Relaxed crystal structures

KFe3(SO4)2(OH)6 (R-3m), relaxed in r2SCAN+U:
{"group": "R-3m", "cell": {"a": 7.335, "c": 17.155}, "sites": [["K", "3a", 0, 0, 0], ["Fe", "9d", 0.5, 0, 0.5], ["H", "18h", 0.1366, 0.8634, 0.5552], ["S", "6c", 0, 0, 0.3092], ["O", "6c", 0, 0, 0.3947], ["O", "18h", 0.1103, 0.8897, 0.7199], ["O", "18h", 0.1273, 0.8727, 0.1356]]}

KFeSiO4 (Cc), relaxed in r2SCAN+U:
{"group": "Cc", "cell": {"a": 5.217, "b": 9.187, "c": 8.902, "beta": 89.96}, "sites": [["K", "4a", 0, -0.0025, 0.25], ["Fe", "4a", 0.5109, 0.1693, 0.0561], ["Si", "4a", 0.5124, 0.1702, 0.4409], ["O", "4a", 0.6253, 0.9849, 0.9989], ["O", "4a", 0.7049, 0.3195, 0.9708], ["O", "4a", 0.1594, 0.195, 0.0234], ["O", "4a", 0.5681, 0.1833, 0.2619]]}

Ca3Fe2Si3O12 (Ia-3d), relaxed in r2SCAN+U:
{"group": "Ia-3d", "cell": {"a": 12.071}, "sites": [["Ca", "24c", 0.125, 0, 0.25], ["Fe", "16a", 0, 0, 0], ["Si", "24d", 0.375, 0, 0.25], ["O", "96h", 0.0395, 0.049, 0.6558]]}

LiFeAl4O8 (F-43m), relaxed in r2SCAN+U:
{"group": "F-43m", "cell": {"a": 8.021}, "sites": [["Li", "4a", 0, 0, 0], ["Fe", "4d", 0.75, 0.75, 0.75], ["Al", "16e", 0.3703, 0.3703, 0.3703], ["O", "16e", 0.1373, 0.1373, 0.1373], ["O", "16e", 0.6126, 0.6126, 0.6126]]}

Li2FeAlO4 (Pc), relaxed in r2SCAN+U:
{"group": "Pn", "cell": {"a": 6.325, "b": 5.396, "c": 4.962, "beta": 89.93}, "sites": [["Li", "2a", 0.127, 0.1717, 0.494], ["Li", "2a", 0.3793, 0.6638, 0.4936], ["Fe", "2a", 0.1304, 0.8334, -0.0028], ["Al", "2a", 0.3775, 0.3323, -0.0003], ["O", "2a", 0.1497, 0.1688, 0.8935], ["O", "2a", 0.3688, 0.6443, 0.8945], ["O", "2a", 0.1077, 0.8171, 0.3776], ["O", "2a", 0.3872, 0.3192, 0.3559]]}

Li2FeAlO4 (I-4), relaxed in r2SCAN+U:
{"group": "I-4", "cell": {"a": 4.433, "c": 8.622}, "sites": [["Fe", "2a", 0, 0, 0], ["Li", "2b", 0, 0, 0.5], ["Al", "2c", 0, 0.5, 0.25], ["Li", "2d", 0, 0.5, 0.75], ["O", "8g", 0.2202, 0.2626, 0.1299]]}

LiAlO2 (I-42d), relaxed in r2SCAN+U:
{"group": "I-42d", "cell": {"a": 4.398, "c": 8.323}, "sites": [["Li", "4a", 0, 0, 0], ["Al", "4b", 0, 0, 0.5], ["O", "8d", 0.2929, 0.25, 0.125]]}

Li3FeAl2O6 (I-42d), relaxed in r2SCAN+U:
{"group": "I-42d", "cell": {"a": 4.418, "c": 25.609}, "sites": [["Fe", "4a", 0, 0, 0], ["Li", "4b", 0, 0, 0.5], ["Al", "8c", 0, 0, 0.3349], ["Li", "8c", 0, 0, 0.1658], ["O", "16e", 0.2612, 0.2187, 0.0442], ["O", "8d", 0.71, 0.25, 0.125]]}

Na2FeAlO4 (I-4), relaxed in r2SCAN+U:
{"group": "I-4", "cell": {"a": 5.086, "c": 7.928}, "sites": [["Fe", "2a", 0, 0, 0], ["Na", "2b", 0, 0, 0.5], ["Al", "2c", 0, 0.5, 0.25], ["Na", "2d", 0, 0.5, 0.75], ["O", "8g", 0.1684, 0.2616, 0.1291]]}

Be2FeAl3O8 (P21/m), relaxed in r2SCAN+U:
{"group": "P2_1/m", "cell": {"a": 9.577, "b": 5.552, "c": 4.467, "beta": 90.02}, "sites": [["Al", "2a", 0, 0, 0], ["Al", "2d", 0.5, 0, 0.5], ["Fe", "2e", 0.2737, 0.25, 0.9931], ["Al", "2e", 0.7745, 0.25, 0.507], ["Be", "2e", 0.0877, 0.25, 0.4327], ["Be", "2e", 0.5938, 0.25, 0.0731], ["O", "2e", 0.0833, 0.25, 0.7839], ["O", "2e", 0.5894, 0.25, 0.722], ["O", "2e", 0.4387, 0.25, 0.2515], ["O", "2e", 0.9321, 0.25, 0.2539], ["O", "4f", 0.1574, 0.0124, 0.2651], ["O", "4f", 0.6629, 0.0238, 0.2555]]}

Li3FeAl2O6 (C2/m), relaxed in r2SCAN+U:
{"group": "C2/m", "cell": {"a": 4.946, "b": 8.568, "c": 5.034, "beta": 109.13}, "sites": [["Li", "2a", 0, 0, 0], ["Li", "4g", 0, 0.3312, 0], ["Fe", "2d", 0, 0.5, 0.5], ["Al", "4h", 0, 0.1666, 0.5], ["O", "4i", 0.2245, 0, 0.7204], ["O", "8j", 0.2474, 0.3257, 0.7188]]}

Li3FeAl2O6 (P43212), relaxed in r2SCAN+U:
{"group": "P4_32_12", "cell": {"a": 5.236, "c": 18.895}, "sites": [["Fe", "4a", 0.1733, 0.1733, 0], ["Al", "8b", 0.1732, 0.1766, 0.3353], ["Li", "4a", 0.8092, 0.8092, 0], ["Li", "8b", 0.8154, 0.8193, 0.3325], ["O", "8b", 0.3368, 0.2971, 0.919], ["O", "8b", 0.3139, 0.2991, 0.2577], ["O", "8b", 0.3406, 0.2919, 0.5906]]}

Li3FeAl2O6 (Pna21), relaxed in r2SCAN+U:
{"group": "Pna2_1", "cell": {"a": 5.349, "b": 18.925, "c": 4.931}, "sites": [["Al", "4a", 0.082, 0.0403, -0.0011], ["Fe", "4a", 0.0835, 0.3755, -0.0029], ["Al", "4a", 0.0794, 0.7106, 0], ["Li", "4a", 0.415, 0.0418, 0.4932], ["Li", "4a", 0.4248, 0.3746, 0.492], ["Li", "4a", 0.4134, 0.7076, 0.4947], ["O", "4a", 0.397, 0.0441, 0.8959], ["O", "4a", 0.4221, 0.3824, 0.896], ["O", "4a", 0.3956, 0.7162, 0.8974], ["O", "4a", 0.0643, 0.0346, 0.3564], ["O", "4a", 0.0637, 0.3676, 0.3795], ["O", "4a", 0.0693, 0.7064, 0.3585]]}
